Relaxed crystal structures

Sr2FeN2 (I4/mmm), relaxed in PBE:
{"group": "I4/mmm", "cell": {"a": 3.848, "c": 12.613}, "sites": [["Sr", "4e", 0, 0, 0.3521], ["Fe", "2a", 0, 0, 0], ["N", "4e", 0, 0, 0.1391]]}
